Relaxed surfaces of CrGa3Ru4 (I4/mmm)

Miller indices refer to the conventional cell with roughly a = 4.2 Å, c = 11.9 Å. A slab's termination, or an adsorbate's site, needn't be the most stable one. Unless it was free, the lattice is the bulk crystal's, which may come from another functional.

A (100) slab (5 Cr, 15 Ga and 20 Ru atoms, net moment 4.8 μB), relaxed in r2SCAN:
40
Lattice="4.2427 0 0 0 11.9566 0 0 0 22.9054" pbc="T T F"
Ga 0 2.951 7.052
Ga 0 9.005 7.052
Ru 2.121 4.459 7.231
Ga 0 5.978 7.196
Ru 2.121 7.498 7.231
Cr 0 0 7.269
Ru 2.121 1.513 7.37
Ru 2.121 10.443 7.37
Ru 0 1.524 9.305
Ru 0 4.472 9.313
Cr 2.121 5.978 9.291
Ru 0 7.484 9.313
Ru 0 10.433 9.305
Ga 2.121 0 9.436
Ga 2.121 3.062 9.357
Ga 2.121 8.894 9.357
Cr 0 0 11.453
Ru 2.121 1.545 11.453
Ga 0 3.013 11.453
Ru 2.121 4.502 11.453
Ga 0 5.978 11.453
Ru 2.121 7.455 11.453
Ga 0 8.944 11.453
Ru 2.121 10.411 11.453
Ga 2.121 0 13.469
Ga 2.121 3.062 13.549
Ga 2.121 8.894 13.549
Ru 0 1.524 13.6
Ru 0 4.472 13.592
Cr 2.121 5.978 13.615
Ru 0 7.484 13.592
Ru 0 10.433 13.6
Ru 2.121 1.513 15.535
Ru 2.121 10.443 15.535
Cr 0 0 15.637
Ru 2.121 4.459 15.674
Ga 0 5.978 15.709
Ru 2.121 7.498 15.674
Ga 0 2.951 15.853
Ga 0 9.005 15.853

A (114) slab (5 Cr, 15 Ga and 20 Ru atoms, net moment 4.4 μB), relaxed in r2SCAN:
40
Lattice="6.0001 0 0 3 8.47 0 0 0 22.9202" pbc="T T F"
Ga 3 2.095 7.126
Ga 6 2.159 7.141
Ga 3 6.311 7.115
Ru 1.444 0.02 7.342
Ru 4.556 0.02 7.342
Ru 1.519 4.206 7.301
Ru 4.481 4.206 7.301
Cr 6 6.363 7.253
Ru 1.503 2.072 9.337
Ru 4.497 2.072 9.337
Cr 3 4.185 9.32
Ru 4.493 6.337 9.309
Ru 7.507 6.337 9.309
Ga 6 4.194 9.378
Ga 3 8.45 9.434
Ga 6 8.438 9.353
Ga 3 2.094 11.46
Cr 6 2.094 11.46
Ru 1.515 4.233 11.46
Ru 4.485 4.233 11.46
Ga 3 6.329 11.469
Ga 6 6.329 11.452
Ru 4.515 8.426 11.46
Ru 7.485 8.426 11.46
Ga 6 4.209 13.486
Ga 3 8.464 13.542
Cr 3 0.003 13.6
Ru 1.503 2.116 13.583
Ru 4.497 2.116 13.583
Ga 3 4.221 13.567
Ru 4.507 6.322 13.611
Ru 7.493 6.322 13.611
Ru 4.556 4.169 15.578
Ru 7.444 4.169 15.578
Ru 4.519 8.453 15.619
Ru 7.481 8.453 15.619
Cr 3 6.296 15.667
Ga 6 2.029 15.779
Ga 3 2.094 15.794
Ga 6 6.348 15.805

A (001) slab (2 Cr, 6 Ga and 8 Ru atoms, net moment 1.3 μB), relaxed in r2SCAN:
16
Lattice="4.2427 0 0 0 4.2427 0 0 0 26.3998" pbc="T T F"
Ga 0 0 7.435
Ru 2.121 0 8.772
Ru 0 2.121 8.772
Cr 2.121 2.121 10.088
Ga 0 0 10.307
Ru 2.121 0 11.736
Ru 0 2.121 11.736
Ga 0 0 13.23
Ga 2.121 2.121 13.17
Ru 2.121 0 14.664
Ru 0 2.121 14.664
Ga 2.121 2.121 16.093
Cr 0 0 16.312
Ru 2.121 0 17.627
Ru 0 2.121 17.627
Ga 2.121 2.121 18.965

A (116) slab (7 Cr, 21 Ga and 28 Ru atoms, net moment 6.3 μB), relaxed in r2SCAN:
56
Lattice="6.0001 0 0 0 10.8047 0 0 0 26.0589" pbc="T T F"
Ga 0 1.964 7.405
Ru 1.77 3.718 7.844
Ru 4.23 3.718 7.844
Ga 3 6.011 7.912
Cr 0 5.778 8.033
Ru 1.485 7.934 8.601
Ru 4.515 7.934 8.601
Ga 3 10.009 8.737
Ga 0 10.055 8.794
Ru 1.572 1.266 9.249
Ru 4.428 1.266 9.249
Ga 0 3.314 9.797
Cr 3 3.273 9.934
Ru 1.525 5.401 10.047
Ru 4.475 5.401 10.047
Ga 0 7.437 10.583
Ga 3 7.475 10.621
Ru 1.487 9.54 10.921
Ru 4.513 9.54 10.921
Cr 0 0.807 11.271
Ga 3 0.773 11.387
Ru 1.492 2.897 11.855
Ru 4.508 2.897 11.855
Ga 0 5.003 12.136
Ga 3 5.004 12.161
Ru 1.485 7.028 12.625
Ru 4.515 7.028 12.625
Ga 0 9.115 13.029
Cr 3 9.115 13.029
Ru 1.485 0.396 13.434
Ru 4.515 0.396 13.434
Ga 0 2.421 13.923
Ga 3 2.421 13.898
Ru 1.492 4.528 14.204
Ru 4.508 4.528 14.204
Ga 3 6.652 14.672
Cr 0 6.618 14.788
Ru 1.487 8.689 15.138
Ru 4.513 8.689 15.138
Ga 3 10.755 15.437
Ga 0 10.793 15.475
Ru 1.525 2.023 16.012
Ru 4.475 2.023 16.012
Cr 3 4.152 16.125
Ga 0 4.11 16.262
Ru 1.572 6.159 16.81
Ru 4.428 6.159 16.81
Ga 0 8.174 17.265
Ga 3 8.22 17.322
Ru 1.485 10.295 17.458
Ru 4.515 10.295 17.458
Cr 0 1.646 18.026
Ga 3 1.413 18.147
Ru 1.77 3.707 18.215
Ru 4.23 3.707 18.215
Ga 0 5.461 18.654
